Relaxed structures from a DFT study of the reaction N-AlMe2* + N → N-AlMe(CH2)* + NH (hydrogen abstraction by a radical; following N-H* + AlMe3 → N-AlMe2* + CH4; the grafted Al is bonded to one N and one NH2 of the surface) on AlN(10-10), with one NH2 on each top Al and one H on each top N

They can include metastable forms, forms that only their symmetry keeps from distorting, and reference structures, such as a clean host or a free molecule. Many lattices were held, and may come from another functional. Learned potentials proposed many of the starting structures, and made any amorphous part.

A slab (49 Al, 2 C, 41 H and 61 N atoms, net moment 3 μB), relaxed in r2SCAN+rVV10 with the first 72 atoms held:
153
Lattice="10.556 0 0 -4.6852 8.7729 0 0 0 30" pbc="T T F"
H 1.182 0.505 6
H 3.92 1.971 6
H 6.657 3.428 6
H -1.161 4.895 6
H 1.577 6.352 6
H 4.315 7.818 6
H 2.739 0.37 6.476
H 5.476 1.83 6.475
H 8.215 3.294 6.476
H 0.396 4.754 6.476
H 3.135 6.218 6.476
H 5.872 7.679 6.476
N 1.778 0.233 6.77
N 4.515 1.695 6.77
N 7.253 3.156 6.77
N -0.566 4.62 6.77
N 2.173 6.081 6.771
N 4.91 7.544 6.77
H 8.093 1.277 7.665
H 0.274 2.738 7.665
H 3.012 4.201 7.665
H 5.75 5.662 7.665
H -2.068 7.125 7.665
H 0.67 8.586 7.665
Al 1.391 0.721 8.49
Al 4.128 2.183 8.49
Al 6.866 3.645 8.49
Al -0.952 5.107 8.49
Al 1.786 6.569 8.49
Al 4.524 8.031 8.49
N 8.298 0.921 8.608
N 0.48 2.384 8.607
N 3.218 3.846 8.607
N 5.956 5.308 8.607
N -1.863 6.77 8.607
N 0.875 8.232 8.607
N 3.023 0.95 9.423
N 5.761 2.412 9.423
N -2.057 3.875 9.423
N 0.681 5.337 9.423
N 3.418 6.799 9.423
N -4.4 8.261 9.423
Al 6.633 0.752 9.457
Al 9.371 2.214 9.457
Al 1.553 3.676 9.457
Al 4.29 5.138 9.457
Al 7.028 6.6 9.457
Al -0.79 8.062 9.457
Al 0.003 0.001 11.213
N 6.924 0.212 11.232
Al 2.741 1.463 11.213
N -0.894 1.674 11.232
Al 5.479 2.925 11.213
N 1.844 3.136 11.232
Al -2.339 4.387 11.213
N 4.581 4.598 11.232
Al 0.398 5.849 11.213
N -3.237 6.06 11.232
Al 3.136 7.311 11.213
N -0.499 7.522 11.232
Al 5.278 0.001 12.131
N 1.648 0.214 12.116
Al 8.016 1.463 12.131
N 4.386 1.676 12.116
Al 0.198 2.925 12.131
N 7.124 3.138 12.116
Al 2.936 4.387 12.131
N -0.694 4.6 12.116
Al 5.673 5.849 12.131
N 2.043 6.062 12.116
Al -2.145 7.311 12.131
N 4.781 7.524 12.116
Al 1.369 0.732 13.903
N 8.294 0.943 13.915
Al 4.108 2.193 13.9
N 0.476 2.408 13.92
Al 6.846 3.658 13.903
N 3.213 3.868 13.919
Al -0.966 5.123 13.908
N 5.95 5.331 13.92
Al 1.765 6.579 13.911
N -1.866 6.792 13.916
Al 4.496 8.039 13.907
N 0.872 8.253 13.919
Al 6.655 0.728 14.815
N 3.019 0.94 14.793
Al 9.382 2.195 14.813
N 5.755 2.402 14.794
Al 1.567 3.661 14.82
N -2.06 3.871 14.795
Al 4.301 5.122 14.818
N 0.676 5.335 14.821
Al -3.512 6.584 14.815
N 3.405 6.793 14.82
Al -0.774 8.035 14.815
N 6.143 8.252 14.794
Al 10.536 0.026 16.564
N 6.935 0.207 16.608
Al 2.723 1.492 16.562
N 9.643 1.674 16.6
Al 5.455 2.953 16.56
N 1.842 3.151 16.607
Al -2.349 4.418 16.564
N 4.577 4.61 16.605
Al 0.431 5.864 16.622
N -3.221 6.074 16.604
Al 3.099 7.296 16.617
N -0.489 7.51 16.606
N 1.65 0.2 17.382
N 4.398 1.647 17.403
N 7.121 3.141 17.389
N -0.685 4.568 17.429
N 4.792 7.503 17.423
Al 8.003 1.477 17.53
Al 0.212 2.88 17.528
Al 2.94 4.39 17.54
Al 5.701 5.825 17.524
Al -2.133 7.329 17.526
Al 0.601 8.764 17.478
N 2.043 6.062 17.569
H 1.427 0.612 18.308
H 4.159 2.021 18.337
H 6.89 3.511 18.325
H -0.835 4.844 18.402
H 4.651 7.776 18.399
N 0.531 2.227 19.196
N 3.357 3.77 19.213
N 6.09 5.28 19.231
N 8.031 1.237 19.337
N -1.896 7.13 19.324
N 0.912 8.253 19.255
Al 1.831 6.542 19.437
H 4.306 3.938 19.534
H 6.992 5.63 19.547
H 6.189 0.205 19.679
H 0.009 8.207 19.734
H -0.251 1.99 19.793
H 1.306 2.539 19.764
H -1.353 6.458 19.847
H 8.441 0.491 19.881
H 7.961 2.055 19.931
H 2.75 3.879 20.014
H 5.436 5.466 19.981
H -2.58 7.536 19.951
H -0.126 4.767 20.219
H 4.348 7.355 20.248
C 0.659 5.425 20.606
C 3.402 6.929 20.603
H 3.678 6.01 21.136
H 1.279 4.772 21.235
H 0.179 6.114 21.318
H 3.034 7.615 21.381
N 3.538 0.049 21.801

A slab (49 Al, 2 C, 41 H and 61 N atoms, net moment 3 μB), relaxed in r2SCAN+rVV10 with the first 72 atoms held:
153
Lattice="10.556 0 0 -4.6852 8.7729 0 0 0 30" pbc="T T F"
H 1.182 0.505 6
H 3.92 1.971 6
H 6.657 3.428 6
H -1.161 4.895 6
H 1.577 6.352 6
H 4.315 7.818 6
H 2.739 0.37 6.476
H 5.476 1.83 6.475
H 8.215 3.294 6.476
H 0.396 4.754 6.476
H 3.135 6.218 6.476
H 5.872 7.679 6.476
N 1.778 0.233 6.77
N 4.515 1.695 6.77
N 7.253 3.156 6.77
N -0.566 4.62 6.77
N 2.173 6.081 6.771
N 4.91 7.544 6.77
H 8.093 1.277 7.665
H 0.274 2.738 7.665
H 3.012 4.201 7.665
H 5.75 5.662 7.665
H -2.068 7.125 7.665
H 0.67 8.586 7.665
Al 1.391 0.721 8.49
Al 4.128 2.183 8.49
Al 6.866 3.645 8.49
Al -0.952 5.107 8.49
Al 1.786 6.569 8.49
Al 4.524 8.031 8.49
N 8.298 0.921 8.608
N 0.48 2.384 8.607
N 3.218 3.846 8.607
N 5.956 5.308 8.607
N -1.863 6.77 8.607
N 0.875 8.232 8.607
N 3.023 0.95 9.423
N 5.761 2.412 9.423
N -2.057 3.875 9.423
N 0.681 5.337 9.423
N 3.418 6.799 9.423
N -4.4 8.261 9.423
Al 6.633 0.752 9.457
Al 9.371 2.214 9.457
Al 1.553 3.676 9.457
Al 4.29 5.138 9.457
Al 7.028 6.6 9.457
Al -0.79 8.062 9.457
Al 0.003 0.001 11.213
N 6.924 0.212 11.232
Al 2.741 1.463 11.213
N -0.894 1.674 11.232
Al 5.479 2.925 11.213
N 1.844 3.136 11.232
Al -2.339 4.387 11.213
N 4.581 4.598 11.232
Al 0.398 5.849 11.213
N -3.237 6.06 11.232
Al 3.136 7.311 11.213
N -0.499 7.522 11.232
Al 5.278 0.001 12.131
N 1.648 0.214 12.116
Al 8.016 1.463 12.131
N 4.386 1.676 12.116
Al 0.198 2.925 12.131
N 7.124 3.138 12.116
Al 2.936 4.387 12.131
N -0.694 4.6 12.116
Al 5.673 5.849 12.131
N 2.043 6.062 12.116
Al -2.145 7.311 12.131
N 4.781 7.524 12.116
Al 1.369 0.732 13.903
N 8.295 0.943 13.915
Al 4.108 2.193 13.901
N 0.477 2.407 13.92
Al 6.847 3.658 13.903
N 3.214 3.868 13.919
Al -0.965 5.122 13.908
N 5.951 5.331 13.92
Al 1.766 6.579 13.91
N -1.865 6.791 13.916
Al 4.498 8.04 13.907
N 0.873 8.252 13.919
Al 6.655 0.728 14.815
N 3.019 0.94 14.794
Al -1.173 2.195 14.814
N 5.756 2.402 14.794
Al 1.568 3.66 14.82
N -2.059 3.871 14.796
Al 4.303 5.122 14.818
N 0.677 5.333 14.82
Al -3.51 6.584 14.816
N 3.407 6.793 14.817
Al -0.773 8.035 14.815
N 6.144 8.252 14.795
Al 10.539 0.026 16.565
N 6.936 0.207 16.608
Al 2.726 1.491 16.565
N 9.645 1.674 16.602
Al 5.458 2.952 16.562
N 1.844 3.149 16.608
Al -2.348 4.418 16.565
N 4.581 4.609 16.605
Al 0.431 5.864 16.619
N -3.219 6.074 16.605
Al 3.102 7.298 16.611
N -0.488 7.509 16.604
N 1.652 0.199 17.387
N 4.401 1.645 17.406
N 7.124 3.14 17.392
N -0.683 4.569 17.43
N 4.793 7.503 17.423
Al 8.005 1.475 17.531
Al 0.215 2.881 17.531
Al 2.944 4.388 17.539
Al 5.703 5.825 17.526
Al -2.13 7.327 17.531
Al 0.602 8.761 17.478
N 2.048 6.062 17.559
H 1.427 0.61 18.312
H 4.162 2.024 18.337
H 6.894 3.517 18.326
H -0.835 4.838 18.404
H 4.654 7.776 18.398
N 0.523 2.228 19.201
N 3.361 3.766 19.21
N 6.1 5.287 19.231
N 8.035 1.225 19.336
N -1.885 7.109 19.324
N 0.915 8.239 19.257
Al 1.841 6.532 19.419
H 4.302 3.942 19.547
H 6.991 5.668 19.545
H 6.206 0.182 19.677
H 0.015 8.215 19.742
H -0.264 1.983 19.788
H 1.293 2.535 19.778
H -1.304 6.455 19.83
H 8.451 0.484 19.881
H 7.931 2.034 19.938
H 2.737 3.855 20.002
H 5.442 5.452 19.983
H -2.486 7.579 19.99
H -0.243 4.805 20.347
H 4.339 7.322 20.255
C 0.725 5.293 20.489
C 3.389 6.91 20.612
H 3.655 5.993 21.152
H 1.149 4.916 21.429
H 3.026 7.608 21.382
H -0.017 6.933 21.776
N -0.478 7.806 22.141

A slab (49 Al, 2 C, 40 H and 60 N atoms, net moment 1 μB), relaxed in r2SCAN+rVV10 with the first 72 atoms held:
151
Lattice="10.556 0 0 -4.6852 8.7729 0 0 0 30" pbc="T T F"
H 1.182 0.505 6
H 3.919 1.971 6
H 6.657 3.428 6
H -1.161 4.895 6
H 1.577 6.352 6
H 4.315 7.818 6
H 2.739 0.37 6.476
H 5.476 1.83 6.475
H 8.215 3.294 6.476
H 0.396 4.754 6.475
H 3.135 6.218 6.476
H 5.872 7.679 6.476
N 1.778 0.233 6.77
N 4.515 1.695 6.77
N 7.253 3.156 6.771
N -0.566 4.62 6.77
N 2.173 6.081 6.771
N 4.91 7.544 6.77
H 8.093 1.277 7.665
H 0.274 2.738 7.665
H 3.012 4.201 7.665
H 5.75 5.662 7.665
H -2.068 7.125 7.665
H 0.67 8.586 7.665
Al 1.391 0.721 8.49
Al 4.128 2.183 8.49
Al 6.866 3.645 8.49
Al -0.952 5.107 8.49
Al 1.786 6.569 8.49
Al 4.524 8.031 8.49
N 8.298 0.921 8.607
N 0.48 2.384 8.607
N 3.218 3.846 8.607
N 5.956 5.308 8.607
N -1.863 6.77 8.607
N 0.875 8.232 8.607
N 3.023 0.95 9.423
N 5.761 2.412 9.423
N -2.057 3.875 9.423
N 0.681 5.337 9.423
N 3.418 6.799 9.423
N -4.4 8.261 9.423
Al 6.633 0.752 9.457
Al 9.371 2.214 9.457
Al 1.553 3.676 9.457
Al 4.29 5.138 9.457
Al 7.028 6.6 9.457
Al -0.79 8.062 9.457
Al 0.003 0.001 11.213
N 6.924 0.212 11.232
Al 2.741 1.463 11.213
N -0.894 1.674 11.232
Al 5.479 2.925 11.213
N 1.843 3.136 11.232
Al -2.339 4.387 11.213
N 4.581 4.598 11.232
Al 0.398 5.849 11.213
N -3.237 6.06 11.232
Al 3.136 7.311 11.213
N -0.499 7.522 11.232
Al 5.278 0.001 12.131
N 1.648 0.213 12.116
Al 8.016 1.463 12.131
N 4.386 1.676 12.116
Al 0.198 2.925 12.131
N 7.124 3.138 12.116
Al 2.936 4.387 12.131
N -0.694 4.6 12.116
Al 5.673 5.849 12.131
N 2.043 6.062 12.116
Al -2.145 7.311 12.131
N 4.781 7.524 12.116
Al 1.369 0.732 13.902
N 8.294 0.943 13.915
Al 4.108 2.194 13.9
N 0.477 2.407 13.919
Al 6.847 3.658 13.903
N 3.213 3.868 13.918
Al -0.966 5.122 13.908
N 5.95 5.33 13.92
Al 1.765 6.579 13.911
N -1.866 6.791 13.915
Al 4.497 8.04 13.906
N 0.873 8.253 13.919
Al 6.654 0.728 14.815
N 3.02 0.94 14.792
Al 9.382 2.195 14.812
N 5.755 2.402 14.795
Al 1.567 3.661 14.819
N -2.06 3.871 14.797
Al 4.301 5.122 14.819
N 0.676 5.334 14.822
Al -3.511 6.582 14.815
N 3.406 6.793 14.818
Al -0.773 8.034 14.815
N 6.143 8.251 14.791
Al 10.537 0.024 16.56
N 6.934 0.208 16.609
Al 2.723 1.491 16.561
N 9.643 1.672 16.598
Al 5.456 2.954 16.562
N 1.842 3.15 16.607
Al -2.345 4.418 16.569
N 4.576 4.61 16.608
Al 0.429 5.861 16.623
N -3.219 6.072 16.603
Al 3.1 7.297 16.612
N -0.488 7.508 16.605
N 1.651 0.195 17.375
N 4.396 1.65 17.405
N 7.122 3.139 17.391
N -0.681 4.563 17.438
N 4.792 7.503 17.421
Al 8.005 1.476 17.527
Al 0.213 2.874 17.528
Al 2.939 4.391 17.542
Al 5.703 5.824 17.525
Al -2.132 7.326 17.53
Al 0.598 8.765 17.477
N 2.045 6.067 17.563
H 1.423 0.606 18.301
H 4.157 2.016 18.34
H 6.892 3.512 18.327
H -0.826 4.847 18.412
H 4.655 7.779 18.396
N 0.548 2.203 19.188
N 3.321 3.775 19.229
N 6.094 5.282 19.23
N 8.045 1.235 19.336
N -1.872 7.107 19.317
N 0.923 8.276 19.26
Al 1.825 6.558 19.418
H 6.999 5.629 19.543
H 4.265 3.939 19.565
H 6.217 0.227 19.663
H 1.36 2.473 19.725
H -0.213 1.954 19.805
H -1.24 6.471 19.796
H 0.029 8.239 19.753
H 8.466 0.493 19.876
H 7.989 2.057 19.927
H 2.696 3.939 20.01
H 5.443 5.46 19.985
H -2.514 7.498 19.994
H 4.332 7.32 20.243
H 0.206 4.42 20.27
C 0.592 5.424 20.453
C 3.382 6.918 20.612
H 3.642 6.002 21.156
H 3.028 7.624 21.378
H 0.33 5.744 21.469

A slab (49 Al, 2 C, 40 H and 60 N atoms, net moment 1 μB), relaxed in r2SCAN+rVV10 with the first 72 atoms held:
151
Lattice="10.556 0 0 -4.6852 8.7729 0 0 0 30" pbc="T T F"
H 1.182 0.505 6
H 3.919 1.971 6
H 6.657 3.428 6
H -1.161 4.895 6
H 1.577 6.352 6
H 4.315 7.818 6
H 2.739 0.37 6.476
H 5.476 1.83 6.475
H 8.215 3.294 6.476
H 0.396 4.754 6.475
H 3.135 6.218 6.476
H 5.872 7.679 6.476
N 1.778 0.233 6.77
N 4.515 1.695 6.77
N 7.253 3.156 6.771
N -0.566 4.62 6.77
N 2.173 6.081 6.771
N 4.91 7.544 6.77
H 8.093 1.277 7.665
H 0.274 2.738 7.665
H 3.012 4.201 7.665
H 5.75 5.662 7.665
H -2.068 7.125 7.665
H 0.67 8.586 7.665
Al 1.391 0.721 8.49
Al 4.128 2.183 8.49
Al 6.866 3.645 8.49
Al -0.952 5.107 8.49
Al 1.786 6.569 8.49
Al 4.524 8.031 8.49
N 8.298 0.921 8.607
N 0.48 2.384 8.607
N 3.218 3.846 8.607
N 5.956 5.308 8.607
N -1.863 6.77 8.607
N 0.875 8.232 8.607
N 3.023 0.95 9.423
N 5.761 2.412 9.423
N -2.057 3.875 9.423
N 0.681 5.337 9.423
N 3.418 6.799 9.423
N -4.4 8.261 9.423
Al 6.633 0.752 9.457
Al 9.371 2.214 9.457
Al 1.553 3.676 9.457
Al 4.29 5.138 9.457
Al 7.028 6.6 9.457
Al -0.79 8.062 9.457
Al 0.003 0.001 11.213
N 6.924 0.212 11.232
Al 2.741 1.463 11.213
N -0.894 1.674 11.232
Al 5.479 2.925 11.213
N 1.843 3.136 11.232
Al -2.339 4.387 11.213
N 4.581 4.598 11.232
Al 0.398 5.849 11.213
N -3.237 6.06 11.232
Al 3.136 7.311 11.213
N -0.499 7.522 11.232
Al 5.278 0.001 12.131
N 1.648 0.213 12.116
Al 8.016 1.463 12.131
N 4.386 1.676 12.116
Al 0.198 2.925 12.131
N 7.124 3.138 12.116
Al 2.936 4.387 12.131
N -0.694 4.6 12.116
Al 5.673 5.849 12.131
N 2.043 6.062 12.116
Al -2.145 7.311 12.131
N 4.781 7.524 12.116
Al 1.368 0.732 13.902
N 8.294 0.942 13.916
Al 4.109 2.194 13.9
N 0.476 2.407 13.92
Al 6.847 3.657 13.903
N 3.213 3.868 13.918
Al -0.966 5.122 13.907
N 5.949 5.33 13.92
Al 1.766 6.579 13.911
N -1.866 6.791 13.914
Al 4.496 8.039 13.907
N 0.871 8.251 13.919
Al 6.653 0.726 14.815
N 3.02 0.94 14.792
Al 9.382 2.195 14.815
N 5.755 2.402 14.793
Al 1.567 3.661 14.819
N -2.059 3.872 14.794
Al 4.301 5.122 14.819
N 0.677 5.334 14.82
Al -3.512 6.583 14.813
N 3.406 6.793 14.821
Al -0.775 8.034 14.815
N 6.144 8.252 14.792
Al 10.534 0.022 16.561
N 6.931 0.198 16.605
Al 2.725 1.493 16.559
N 9.643 1.669 16.603
Al 5.46 2.954 16.563
N 1.839 3.146 16.607
Al -2.35 4.417 16.566
N 4.571 4.609 16.607
Al 0.427 5.866 16.616
N -3.222 6.076 16.6
Al 3.102 7.291 16.62
N -0.496 7.51 16.608
N 1.643 0.212 17.382
N 4.399 1.649 17.403
N 7.131 3.125 17.383
N -0.684 4.573 17.428
N 4.799 7.496 17.429
Al 7.998 1.462 17.527
Al 0.206 2.885 17.527
Al 2.931 4.385 17.54
Al 5.706 5.812 17.526
Al -2.145 7.332 17.53
Al 0.597 8.762 17.477
N 2.04 6.061 17.566
H 1.459 0.61 18.318
H 4.225 2.051 18.338
H 6.91 3.546 18.306
H -0.838 4.856 18.4
H 4.662 7.775 18.403
N 0.451 2.225 19.221
N 3.21 3.711 19.221
N 6.088 5.194 19.194
N 8.035 1.145 19.324
N -1.953 7.165 19.329
N 0.874 8.24 19.259
Al 1.749 6.502 19.424
H 2.578 2.99 19.548
H -0.358 1.705 19.554
H 6.137 0.186 19.704
H 6.778 5.691 19.743
H -0.045 8.184 19.709
H 8.326 0.326 19.838
H 5.402 4.772 19.803
H -1.414 6.486 19.856
H 8.039 1.933 19.961
H 0.737 2.834 19.977
H 3.451 4.28 20.021
H -2.581 7.645 19.962
H 4.311 7.027 20.224
H -0.176 4.571 20.257
C 0.455 5.437 20.46
C 3.314 6.816 20.624
H 3.454 5.949 21.282
H 3.056 7.64 21.306
H 0.357 5.704 21.52

A slab (49 Al, 2 C, 40 H and 60 N atoms, net moment 1 μB), relaxed in r2SCAN+rVV10 with the first 72 atoms held:
151
Lattice="10.556 0 0 -4.6852 8.7729 0 0 0 30" pbc="T T F"
H 1.182 0.505 6
H 3.92 1.971 6
H 6.657 3.428 6
H -1.161 4.895 6
H 1.577 6.352 6
H 4.315 7.818 6
H 2.739 0.37 6.476
H 5.476 1.83 6.475
H 8.215 3.294 6.476
H 0.396 4.754 6.476
H 3.135 6.218 6.476
H 5.872 7.679 6.476
N 1.778 0.233 6.77
N 4.515 1.695 6.77
N 7.253 3.156 6.77
N -0.566 4.62 6.77
N 2.173 6.081 6.771
N 4.91 7.544 6.77
H 8.093 1.277 7.665
H 0.274 2.738 7.665
H 3.012 4.201 7.665
H 5.75 5.662 7.665
H -2.068 7.125 7.665
H 0.67 8.586 7.665
Al 1.391 0.721 8.49
Al 4.128 2.183 8.49
Al 6.866 3.645 8.49
Al -0.952 5.107 8.49
Al 1.786 6.569 8.49
Al 4.524 8.031 8.49
N 8.298 0.921 8.608
N 0.48 2.384 8.607
N 3.218 3.846 8.607
N 5.956 5.308 8.607
N -1.863 6.77 8.607
N 0.875 8.232 8.607
N 3.023 0.95 9.423
N 5.761 2.412 9.423
N -2.057 3.875 9.423
N 0.681 5.337 9.423
N 3.418 6.799 9.423
N -4.4 8.261 9.423
Al 6.633 0.752 9.457
Al 9.371 2.214 9.457
Al 1.553 3.676 9.457
Al 4.29 5.138 9.457
Al 7.028 6.6 9.457
Al -0.79 8.062 9.457
Al 0.003 0.001 11.213
N 6.924 0.212 11.232
Al 2.741 1.463 11.213
N -0.894 1.674 11.232
Al 5.479 2.925 11.213
N 1.844 3.136 11.232
Al -2.339 4.387 11.213
N 4.581 4.598 11.232
Al 0.398 5.849 11.213
N -3.237 6.06 11.232
Al 3.136 7.311 11.213
N -0.499 7.522 11.232
Al 5.278 0.001 12.131
N 1.648 0.214 12.116
Al 8.016 1.463 12.131
N 4.386 1.676 12.116
Al 0.198 2.925 12.131
N 7.124 3.138 12.116
Al 2.936 4.387 12.131
N -0.694 4.6 12.116
Al 5.673 5.849 12.131
N 2.043 6.062 12.116
Al -2.145 7.311 12.131
N 4.781 7.524 12.116
Al 1.369 0.732 13.902
N 8.294 0.943 13.915
Al 4.108 2.194 13.9
N 0.477 2.408 13.92
Al 6.847 3.658 13.903
N 3.214 3.869 13.919
Al -0.965 5.122 13.909
N 5.95 5.33 13.92
Al 1.765 6.579 13.911
N -1.865 6.791 13.916
Al 4.497 8.04 13.906
N 0.873 8.253 13.919
Al 6.654 0.728 14.815
N 3.02 0.94 14.792
Al -1.173 2.196 14.812
N 5.755 2.402 14.795
Al 1.567 3.661 14.82
N -2.059 3.872 14.797
Al 4.301 5.122 14.819
N 0.676 5.334 14.822
Al -3.511 6.583 14.815
N 3.406 6.793 14.818
Al -0.773 8.034 14.816
N 6.144 8.251 14.791
Al 10.538 0.024 16.56
N 6.934 0.209 16.609
Al 2.723 1.492 16.561
N 9.645 1.672 16.598
Al 5.457 2.955 16.562
N 1.843 3.151 16.607
Al -2.345 4.418 16.568
N 4.577 4.61 16.608
Al 0.43 5.862 16.623
N -3.219 6.073 16.604
Al 3.1 7.298 16.613
N -0.487 7.509 16.606
N 1.651 0.196 17.377
N 4.396 1.651 17.405
N 7.122 3.139 17.391
N -0.681 4.563 17.437
N 4.793 7.503 17.421
Al 8.006 1.477 17.527
Al 0.214 2.875 17.529
Al 2.939 4.391 17.543
Al 5.703 5.825 17.526
Al -2.13 7.327 17.531
Al 0.598 8.766 17.477
N 2.045 6.067 17.565
H 1.424 0.606 18.302
H 4.157 2.019 18.34
H 6.893 3.512 18.327
H -0.827 4.848 18.41
H 4.657 7.782 18.395
N 0.548 2.209 19.191
N 3.324 3.776 19.229
N 6.097 5.283 19.23
N 8.045 1.235 19.336
N -1.87 7.104 19.316
N 0.928 8.281 19.26
Al 1.823 6.559 19.42
H 7.004 5.626 19.542
H 4.269 3.938 19.561
H 6.229 0.232 19.655
H 1.358 2.481 19.73
H -0.214 1.962 19.807
H -1.223 6.484 19.795
H 0.038 8.252 19.761
H 8.479 0.497 19.873
H 7.992 2.057 19.926
H 2.702 3.938 20.013
H 5.448 5.454 19.987
H -2.513 7.491 19.995
H 4.332 7.311 20.232
H 0.18 4.443 20.3
C 0.588 5.441 20.47
C 3.382 6.917 20.611
H 3.642 6.002 21.158
H 3.032 7.628 21.373
H 0.332 5.78 21.482
